Relaxed surfaces of NbMo2O6 (P42/mnm)

Miller indices refer to the conventional cell with roughly a = 4.9 Å, c = 8.6 Å. A slab's termination, or an adsorbate's site, needn't be the most stable one. Unless it was free, the lattice is the bulk crystal's, which may come from another functional.

A (110) slab (12 Mo, 6 Nb and 36 O atoms), relaxed in RPBE with the first 18 atoms held:
54
Lattice="7.0177 0 0 0 8.6175 0 0 0 24.8737" pbc="T T F"
O 3.509 0 10.899
O 3.509 2.864 11.014
O 3.509 5.754 11.014
Nb 0 0 12.437
Mo 3.509 1.266 12.437
O 1.422 1.445 12.437
O 5.595 1.445 12.437
Mo 0 3.043 12.437
O 1.538 4.309 12.437
Nb 3.509 4.309 12.437
O 5.48 4.309 12.437
Mo 0 5.575 12.437
O 1.422 7.172 12.437
O 5.595 7.172 12.437
Mo 3.509 7.351 12.437
O 3.509 2.864 13.859
O 3.509 5.754 13.859
O 3.509 0 13.975
O 0 0 7.364
O 0 2.82 7.608
O 0 5.798 7.608
Nb 0 4.309 8.712
O 2.145 1.444 8.793
O 4.873 1.444 8.793
O 2.145 7.173 8.793
O 4.873 7.173 8.793
Mo 0 1.225 8.869
O 2 4.309 8.903
O 5.018 4.309 8.903
Mo 0 7.392 8.869
Nb 3.509 0 9.022
Mo 3.509 3.057 9.106
Mo 3.509 5.561 9.106
O 0 2.867 10.39
O 0 5.751 10.39
O 0 0 10.461
O 0 0 14.412
O 0 2.867 14.483
O 0 5.751 14.483
Mo 3.509 3.057 15.768
Mo 3.509 5.561 15.768
Nb 3.509 0 15.851
Mo 0 1.225 16.005
O 2 4.309 15.971
O 5.018 4.309 15.971
Mo 0 7.392 16.005
O 2.145 1.444 16.081
O 4.873 1.444 16.081
O 2.145 7.173 16.081
O 4.873 7.173 16.081
Nb 0 4.309 16.161
O 0 2.82 17.265
O 0 5.798 17.265
O 0 0 17.51

A (110) slab with H added as an adsorbate (1 H, 12 Mo, 6 Nb and 36 O atoms), relaxed in RPBE with the first 36 atoms held:
55
Lattice="7.0177 0 0 0 8.6175 0 0 0 24.8737" pbc="T T F"
O 0 0 6.114
O 0 2.82 6.358
O 0 5.798 6.358
O 2.145 1.444 7.543
O 4.873 1.444 7.543
Nb 0 4.309 7.462
O 2.145 7.173 7.543
O 4.873 7.173 7.543
Mo 0 1.225 7.619
Mo 0 7.392 7.619
O 2 4.309 7.653
O 5.018 4.309 7.653
Nb 3.509 0 7.772
Mo 3.509 3.057 7.856
Mo 3.509 5.561 7.856
O 0 2.867 9.14
O 0 5.751 9.14
O 0 0 9.211
O 3.509 0 9.649
O 3.509 2.864 9.764
O 3.509 5.754 9.764
Nb 0 0 11.187
Mo 3.509 1.266 11.187
O 1.422 1.445 11.187
O 5.595 1.445 11.187
Mo 0 3.043 11.187
O 1.538 4.309 11.187
Nb 3.509 4.309 11.187
O 5.48 4.309 11.187
Mo 0 5.575 11.187
O 1.422 7.172 11.187
O 5.595 7.172 11.187
Mo 3.509 7.351 11.187
O 3.509 2.864 12.609
O 3.509 5.754 12.609
O 3.509 0 12.725
O 7.013 0 13.209
O 7.012 2.84 13.261
O 7.012 5.777 13.261
Mo 3.517 3.048 14.528
Mo 3.517 5.57 14.528
Nb 3.464 0 14.593
Mo 6.996 1.254 14.747
O 2.007 4.309 14.728
O 5.026 4.309 14.713
Mo 6.996 7.364 14.747
O 4.89 1.405 14.878
O 2.141 1.452 14.868
Nb 0.009 4.309 14.887
O 2.141 7.165 14.868
O 4.89 7.212 14.878
O 7.001 2.817 16.01
O 7.001 5.801 16.01
O 0.115 0 16.434
H 6.372 0 17.041

A (110) slab with H added as an adsorbate (1 H, 12 Mo, 6 Nb and 36 O atoms), relaxed in RPBE with the first 36 atoms held:
55
Lattice="7.0177 0 0 0 8.6175 0 0 0 24.8737" pbc="T T F"
O 0 0 6.114
O 0 2.82 6.358
O 0 5.798 6.358
O 2.145 1.444 7.543
O 4.873 1.444 7.543
Nb 0 4.309 7.462
O 2.145 7.173 7.543
O 4.873 7.173 7.543
Mo 0 1.225 7.619
Mo 0 7.392 7.619
O 2 4.309 7.653
O 5.018 4.309 7.653
Nb 3.509 0 7.772
Mo 3.509 3.057 7.856
Mo 3.509 5.561 7.856
O 0 2.867 9.14
O 0 5.751 9.14
O 0 0 9.211
O 3.509 0 9.649
O 3.509 2.864 9.764
O 3.509 5.754 9.764
Nb 0 0 11.187
Mo 3.509 1.266 11.187
O 1.422 1.445 11.187
O 5.595 1.445 11.187
Mo 0 3.043 11.187
O 1.538 4.309 11.187
Nb 3.509 4.309 11.187
O 5.48 4.309 11.187
Mo 0 5.575 11.187
O 1.422 7.172 11.187
O 5.595 7.172 11.187
Mo 3.509 7.351 11.187
O 3.509 2.864 12.609
O 3.509 5.754 12.609
O 3.509 0 12.725
O 0 8.616 13.201
O 0 2.822 13.286
O 0 5.795 13.286
Mo 3.509 3.044 14.524
Mo 3.509 5.57 14.524
Nb 3.509 8.616 14.591
Mo 0 1.262 14.746
O 1.999 4.307 14.73
O 5.018 4.307 14.73
Mo 0 7.35 14.746
O 2.138 1.435 14.869
O 4.88 1.435 14.869
Nb 0 4.304 14.91
O 2.138 7.179 14.868
O 4.879 7.179 14.868
O 0 2.816 16.033
O 0 5.795 16.03
O 0 8.616 16.377
H 0 0.005 17.342

A (110) slab (12 Mo, 6 Nb and 36 O atoms), relaxed in RPBE with the first 36 atoms held:
54
Lattice="7.0177 0 0 0 8.6175 0 0 0 24.8737" pbc="T T F"
O 0 0 6.114
O 0 2.82 6.358
O 0 5.798 6.358
O 2.145 1.444 7.543
O 4.873 1.444 7.543
Nb 0 4.309 7.462
O 2.145 7.173 7.543
O 4.873 7.173 7.543
Mo 0 1.225 7.619
Mo 0 7.392 7.619
O 2 4.309 7.653
O 5.018 4.309 7.653
Nb 3.509 0 7.772
Mo 3.509 3.057 7.856
Mo 3.509 5.561 7.856
O 0 2.867 9.14
O 0 5.751 9.14
O 0 0 9.211
O 3.509 0 9.649
O 3.509 2.864 9.764
O 3.509 5.754 9.764
Nb 0 0 11.187
Mo 3.509 1.266 11.187
O 1.422 1.445 11.187
O 5.595 1.445 11.187
Mo 0 3.043 11.187
O 1.538 4.309 11.187
Nb 3.509 4.309 11.187
O 5.48 4.309 11.187
Mo 0 5.575 11.187
O 1.422 7.172 11.187
O 5.595 7.172 11.187
Mo 3.509 7.351 11.187
O 3.509 2.864 12.609
O 3.509 5.754 12.609
O 3.509 0 12.725
O 6.983 0 13.16
O 0.015 2.86 13.24
O 0.015 5.758 13.24
Mo 3.566 3.066 14.519
Mo 3.566 5.552 14.519
Nb 3.395 0 14.6
Mo 6.943 1.227 14.75
O 2.052 4.309 14.749
O 5.081 4.309 14.678
Mo 6.943 7.39 14.75
O 4.909 1.403 14.798
O 4.909 7.214 14.798
O 2.194 1.495 14.861
Nb 0.06 4.309 14.915
O 2.194 7.122 14.861
O 0.001 2.818 16.015
O 0.001 5.799 16.015
O 0.043 0 16.251

A (110) slab (16 Mo, 8 Nb and 48 O atoms, net moment 1.4 μB), relaxed in r2SCAN with the first 30 atoms held:
72
Lattice="6.9025 0 0 0 8.6975 0 0 0 28.1294" pbc="T T F"
Nb 0 0 12.339
Mo 3.451 1.317 12.339
O 1.39 1.438 12.339
O 5.512 1.438 12.339
Mo 0 3.031 12.339
O 1.498 4.349 12.339
Nb 3.451 4.349 12.339
O 5.405 4.349 12.339
Mo 0 5.666 12.339
O 1.39 7.26 12.339
O 5.512 7.26 12.339
Mo 3.451 7.38 12.339
O 3.451 2.911 13.729
O 3.451 5.787 13.729
O 3.451 0 13.837
O 0 0 14.292
O 0 2.911 14.4
O 0 5.787 14.4
Nb 3.451 0 15.79
Mo 0 1.317 15.79
O 2.061 1.438 15.79
O 4.842 1.438 15.79
Mo 3.451 3.031 15.79
Nb 0 4.349 15.79
O 1.953 4.349 15.79
O 4.949 4.349 15.79
Mo 3.451 5.666 15.79
O 2.061 7.26 15.79
O 4.842 7.26 15.79
Mo 0 7.38 15.79
O 0 8.689 7.336
O 0 2.813 7.573
O 0 5.815 7.671
Nb 0 4.26 8.7
O 2.075 7.269 8.745
O 4.828 7.269 8.745
Mo 0 1.17 8.76
O 2.087 1.377 8.773
O 4.816 1.377 8.773
O 1.989 4.338 8.824
O 4.914 4.338 8.824
Mo 0 7.382 8.882
Mo 3.451 3.009 9.019
Mo 3.451 5.663 9.017
Nb 3.451 8.672 8.973
O 0 2.919 10.314
O 0 5.807 10.357
O 0 8.681 10.374
O 3.451 8.694 10.808
O 3.451 2.892 10.968
O 3.451 5.812 10.964
O 0 2.892 17.162
O 0 5.812 17.165
O 0 8.694 17.321
O 3.451 2.919 17.815
O 3.451 5.807 17.772
O 3.451 8.681 17.756
Mo 0 3.009 19.11
Mo 0 5.663 19.112
Mo 3.451 7.382 19.247
Nb 0 8.672 19.156
O 1.462 4.338 19.305
O 5.44 4.338 19.305
Mo 3.451 1.17 19.37
O 1.365 1.377 19.356
O 5.538 1.377 19.356
Nb 3.451 4.26 19.429
O 1.376 7.269 19.384
O 5.526 7.269 19.384
O 3.451 5.815 20.458
O 3.451 2.813 20.557
O 3.451 8.689 20.793

A (100) slab (12 Mo, 6 Nb and 36 O atoms), relaxed in r2SCAN with the first 20 atoms held:
54
Lattice="4.8808 0 0 0 8.6975 0 0 0 29.1003" pbc="T T F"
O 3.5 0 11.949
O 0.983 1.438 12.347
O 1.059 4.349 12.271
O 0.983 7.26 12.347
Nb 0 0 13.33
Mo 0 3.031 13.33
Mo 0 5.666 13.33
O 3.898 1.438 14.313
O 3.898 7.26 14.313
O 3.822 4.349 14.389
O 1.381 0 14.711
O 1.457 2.911 14.787
O 1.457 5.787 14.787
Mo 2.44 1.317 15.77
Nb 2.44 4.349 15.77
Mo 2.44 7.38 15.77
O 3.5 0 16.829
O 3.424 2.911 16.753
O 3.424 5.787 16.753
O 1.059 4.349 17.152
O 0.524 1.513 7.353
O 0.236 4.35 7.351
O 0.549 7.188 7.365
Nb 0.054 0.001 8.335
Mo 0.024 2.961 8.653
Mo 0.027 5.734 8.651
O 3.717 1.446 9.265
O 3.716 7.251 9.254
O 3.668 4.346 9.391
O 1.273 0.002 9.741
O 1.415 2.92 9.919
O 1.416 5.776 9.921
Mo 2.4 1.266 10.863
Mo 2.4 7.432 10.86
Nb 2.558 4.35 11.055
O 3.418 2.831 11.821
O 3.42 5.868 11.818
O 0.978 1.518 17.28
O 0.98 7.179 17.282
Nb 0.117 8.696 18.045
Mo 4.841 3.083 18.238
Mo 4.841 5.614 18.24
O 3.855 1.429 19.181
O 3.856 7.271 19.179
O 3.713 4.346 19.359
O 1.228 0.003 19.709
O 1.277 2.903 19.835
O 1.275 5.796 19.846
Mo 2.465 1.388 20.447
Mo 2.467 7.312 20.45
Nb 2.494 4.348 20.765
O 2.677 -0.001 21.75
O 2.964 2.836 21.747
O 2.989 5.858 21.735

A (210) slab (24 Mo, 12 Nb and 72 O atoms, net moment 0.6 μB), relaxed in r2SCAN with the first 48 atoms held:
108
Lattice="8.6975 0 0 0 10.9138 0 0 0 28.6798" pbc="T T F"
O 4.349 2.945 11.756
O 1.438 3.046 11.79
O 7.26 3.046 11.79
O 0 8.113 11.9
O 2.911 8.079 12.002
O 5.787 8.079 12.002
Nb 0 4.366 12.229
Mo 3.031 4.366 12.229
Mo 5.666 4.366 12.229
O 2.911 0.652 12.457
O 5.787 0.652 12.457
O 0 0.618 12.559
O 1.438 5.685 12.669
O 7.26 5.685 12.669
O 4.349 5.787 12.703
Mo 1.317 7.64 13.321
Nb 4.349 7.64 13.321
Mo 7.38 7.64 13.321
O 4.349 9.493 13.938
O 1.438 9.595 13.972
O 7.26 9.595 13.972
O 0 3.748 14.082
O 2.911 3.714 14.184
O 5.787 3.714 14.184
Nb 0 0 14.412
Mo 3.031 0 14.412
Mo 5.666 0 14.412
O 2.911 7.2 14.64
O 5.787 7.2 14.64
O 0 7.166 14.742
O 1.438 1.319 14.852
O 7.26 1.319 14.852
O 4.349 1.421 14.886
Mo 1.317 3.274 15.503
Nb 4.349 3.274 15.503
Mo 7.38 3.274 15.503
O 4.349 5.127 16.121
O 1.438 5.229 16.155
O 7.26 5.229 16.155
O 0 10.296 16.265
O 2.911 10.262 16.367
O 5.787 10.262 16.367
Nb 0 6.548 16.595
Mo 3.031 6.548 16.595
Mo 5.666 6.548 16.595
O 2.911 2.834 16.822
O 5.787 2.834 16.822
O 0 2.8 16.924
O 7.132 1.425 6.987
O 1.468 1.28 7.115
O 4.294 1.381 7.056
O 8.693 5.994 7.498
O 2.813 5.944 7.697
Nb 8.667 2.14 7.828
O 5.814 5.898 7.841
Mo 2.95 2.242 8.066
Mo 5.717 2.274 8.072
O 4.353 3.636 8.107
O 1.389 3.597 8.175
O 7.28 3.625 8.245
Mo 1.167 5.518 8.821
Nb 4.236 5.575 8.787
Mo 7.372 5.471 8.976
O 1.405 7.483 9.527
O 7.264 7.507 9.507
O 8.678 1.53 9.593
O 4.347 7.339 9.608
O 5.791 1.544 9.794
O 2.901 1.556 9.805
Mo 3.031 8.724 10.15
Nb 8.69 8.695 10.147
Mo 5.651 8.725 10.15
O 2.93 4.984 10.257
O 1.391 10.068 10.289
O 7.29 10.066 10.29
O 0.009 5.014 10.372
O 5.809 4.978 10.352
O 4.34 10.231 10.356
Mo 1.28 1.109 11.108
Mo 7.405 1.11 11.116
Nb 4.344 1.064 11.289
O 1.422 7.881 17.019
O 7.288 7.864 17.044
O 4.335 7.947 17.057
Mo 1.22 9.743 17.746
Mo 7.425 9.762 17.692
Nb 4.329 9.735 17.852
O 1.493 0.839 18.469
O 4.345 0.751 18.461
O 7.177 0.827 18.464
O 0.034 5.894 18.497
O 2.933 5.871 18.495
Nb 8.67 2.007 18.599
Mo 3.057 2.203 18.687
Mo 5.624 2.216 18.705
O 5.818 5.994 18.674
O 2.836 9.368 18.893
O 5.851 9.375 18.87
O 0.043 9.308 19.138
O 7.343 3.333 19.414
O 1.403 3.356 19.433
O 4.302 3.582 19.488
Mo 1.372 5.253 19.73
Mo 7.325 5.26 19.849
Nb 4.303 5.416 19.977
O 2.779 5.714 21.042
O 8.663 5.799 21.005
O 5.786 5.238 21.095

A (101) slab (12 Mo, 6 Nb and 36 O atoms), relaxed in r2SCAN with the first 18 atoms held:
54
Lattice="4.8808 0 0 0 9.9734 0 0 0 26.4983" pbc="T T F"
O 1.457 1.945 11.646
O 0.983 6.931 11.646
Nb 2.44 0.21 11.8
Nb 0 5.196 11.8
O 3.898 3.461 11.954
O 3.424 8.448 11.954
O 1.381 4.52 13.005
O 1.059 9.507 13.005
Mo 2.44 2.853 13.283
Mo 0 7.84 13.283
O 3.424 0.982 13.361
O 3.898 5.969 13.361
O 0.983 2.035 14.495
O 1.457 7.022 14.495
Mo 0 0.164 14.573
Mo 2.44 5.151 14.573
O 3.5 3.484 14.852
O 3.822 8.47 14.852
O 1.948 4.158 7.227
O 0.492 9.145 7.227
O 3.789 1.257 7.329
O 3.532 6.244 7.329
Nb 2.689 2.613 7.888
Nb 4.632 7.599 7.888
O 1.255 1.865 8.805
O 1.185 6.852 8.805
Mo 4.831 0.362 8.944
Mo 2.49 5.348 8.944
O 3.66 3.599 9.151
O 3.661 8.585 9.151
O 1.083 4.441 10.272
O 1.357 9.428 10.272
Mo 0.106 2.593 10.384
Mo 2.335 7.579 10.384
O 3.788 0.999 10.54
O 3.533 5.986 10.54
Nb 0.014 2.778 15.968
O 0.971 4.521 16.003
Nb 2.427 7.765 15.968
O 1.47 9.508 16.004
O 3.897 1.146 16.307
O 3.425 6.133 16.307
O 1.32 2.205 17.432
O 1.121 7.191 17.431
Mo 2.38 0.468 17.628
O 3.864 3.711 17.566
Mo 0.06 5.454 17.627
O 3.457 8.697 17.567
Mo 2.407 3.189 18.639
Mo 0.034 8.175 18.638
O 1.295 4.556 19.038
O 1.147 9.541 19.039
O 2.929 1.683 19.425
O 4.391 6.669 19.423
